Relaxed crystal structures

LaAs2P3 (P21/m), relaxed in r2SCAN:
{"group": "P2_1/m", "cell": {"a": 4.967, "b": 9.854, "c": 5.771, "beta": 107.26}, "sites": [["La", "2e", 0.0807, 0.25, 0.3861], ["As", "4f", 0.2785, 0.5517, 0.3778], ["P", "2e", 0.2837, 0.25, 0.9325], ["P", "4f", 0.3841, 0.593, 0.0219]]}

TlIn3As2P2 (Cmm2), relaxed in r2SCAN:
{"group": "Cmm2", "cell": {"a": 8.548, "b": 8.535, "c": 6.048}, "sites": [["Tl", "2a", 0, 0, 0], ["In", "2b", 0, 0.5, 0.0038], ["In", "4c", 0.25, 0.25, 0.486], ["P", "4d", 0.253, 0, 0.2474], ["As", "4e", 0, 0.2543, 0.7403]]}

PdPt3As5P3 (R3), relaxed in r2SCAN:
{"group": "R3", "cell": {"a": 8.39, "c": 10.154}, "sites": [["Pd", "3a", 0, 0, 0.991], ["Pt", "9b", 0.1761, 0.842, 0.3343], ["P", "9b", 0.9093, 0.317, 0.2036], ["As", "9b", 0.7569, 0.0164, 0.1274], ["As", "3a", 0, 0, 0.3835], ["As", "3a", 0, 0, 0.6174]]}

NiPt2P6 (Pnnm), relaxed in r2SCAN:
{"group": "Pnnm", "cell": {"a": 4.487, "b": 5.654, "c": 10.887}, "sites": [["Ni", "2a", 0, 0, 0], ["Pt", "4e", 0, 0, 0.3331], ["P", "4g", 0.1874, 0.3764, 0], ["P", "8h", 0.1993, 0.3882, 0.3393]]}

NiPtP4 (Pna21), relaxed in r2SCAN:
{"group": "Pna2_1", "cell": {"a": 5.598, "b": 11.187, "c": 5.598}, "sites": [["Ni", "4a", -0.001, 0.8751, 0], ["Pt", "4a", 0.0004, 0.375, 0.0033], ["P", "4a", 0.3811, 0.0726, 0.3962], ["P", "4a", 0.6193, 0.1853, 0.6076], ["P", "4a", 0.3946, 0.5652, 0.382], ["P", "4a", 0.6063, 0.6769, 0.6207]]}

NiPt2P6 (Pbca), relaxed in r2SCAN:
{"group": "Pbca", "cell": {"a": 16.922, "b": 5.647, "c": 5.65}, "sites": [["Ni", "4a", 0, 0, 0], ["Pt", "8c", 0.335, 0.0014, -0.0013], ["P", "8c", 0.1256, 0.3926, 0.3918], ["P", "8c", 0.4657, 0.3824, 0.3839], ["P", "8c", 0.7968, 0.391, 0.3908]]}

NiPt2P6 (P-3), relaxed in r2SCAN:
{"group": "P-3", "cell": {"a": 7.988, "c": 9.759}, "sites": [["Ni", "1a", 0, 0, 0], ["Ni", "3e", 0.5, 0, 0], ["Pt", "2d", "1/3", "2/3", 0.6712], ["Pt", "6g", 0.1668, 0.3333, 0.3289], ["P", "2c", 0, 0, 0.3881], ["P", "2d", "1/3", "2/3", 0.2708], ["P", "2d", "1/3", "2/3", 0.0484], ["P", "6g", 0.909, 0.3181, 0.1937], ["P", "6g", 0.5738, 0.6479, 0.5372], ["P", "6g", 0.2403, 0.9804, 0.8801]]}

NiPt2P6 (Pbca), relaxed in r2SCAN:
{"group": "Pbca", "cell": {"a": 33.805, "b": 5.648, "c": 5.669}, "sites": [["Ni", "8c", 0.0407, -0.002, 0.1858], ["Pt", "8c", 0.1224, 0.5006, 0.1894], ["Pt", "8c", 0.2075, -0.0001, 0.1906], ["P", "8c", 0.0564, 0.6164, 0.0738], ["P", "8c", 0.0231, 0.3782, 0.3132], ["P", "8c", 0.1031, 0.3931, 0.5814], ["P", "8c", 0.1415, 0.6093, 0.8], ["P", "8c", 0.1885, 0.3903, 0.3007], ["P", "8c", 0.2263, 0.6092, 0.0808]]}
